Relaxed surfaces of TaOF2 (P4/mmm)

Miller indices refer to the conventional cell with roughly a = 4.0 Å, c = 3.8 Å. A slab's termination, or an adsorbate's site, needn't be the most stable one. Unless it was free, the lattice is the bulk crystal's, which may come from another functional.

A (110) slab (16 F, 8 O and 8 Ta atoms, net moment 1.8 μB), relaxed in r2SCAN+rVV10 with the first 16 atoms held:
32
Lattice="3.8463 0 0 0 11.5504 0 0 0 27.8942" pbc="T T F"
F 0 1.43 11.781
F 0 4.318 11.781
F 0 7.206 11.781
F 0 10.093 11.781
Ta 0 5.757 13.225
O 1.923 5.757 13.225
Ta 0 11.532 13.225
O 1.923 11.532 13.225
F 0 1.421 14.669
F 0 4.309 14.669
F 0 7.197 14.669
F 0 10.084 14.669
Ta 0 2.861 16.113
O 1.923 2.861 16.113
Ta 0 8.636 16.113
O 1.923 8.636 16.113
O 1.923 11.505 7.501
Ta 0 11.507 7.943
F 0 3.429 8.568
F 0 8.04 8.592
Ta 0 2.006 9.757
Ta 0 9.471 9.772
O 1.923 1.97 10.016
O 1.923 9.503 10.033
F 0 4.421 17.384
F 0 7.071 17.378
F 0 1.627 17.49
F 0 9.865 17.494
O 1.923 5.749 18.763
Ta 0 5.749 18.997
F 0 4.348 20.186
F 0 7.157 20.179

A (210) slab (12 F, 6 O and 6 Ta atoms, net moment 0.8 μB), relaxed in r2SCAN+rVV10 with the first 11 atoms held:
24
Lattice="3.8463 0 0 0 9.1399 0 0 0 25.8474" pbc="T T F"
Ta 0 1.819 11.099
O 1.923 1.819 11.099
F 0 6.389 11.099
F 0 9.129 12.011
F 0 2.728 12.924
Ta 0 7.298 12.924
O 1.923 7.298 12.924
F 0 5.468 13.836
Ta 0 3.638 14.748
O 1.923 3.638 14.748
F 0 8.208 14.748
F 0 6.524 7.04
O 1.923 8.581 7.738
Ta 0 8.422 8.008
O 1.923 5.841 9.03
Ta 0 6.135 9.089
F 0 0.909 9.3
F 0 3.553 10.292
F 0 1.738 15.406
O 1.923 0.056 16.353
F 0 4.36 16.448
Ta 0 9.137 16.594
F 0 7.511 17.453
F 0 1.086 18.078
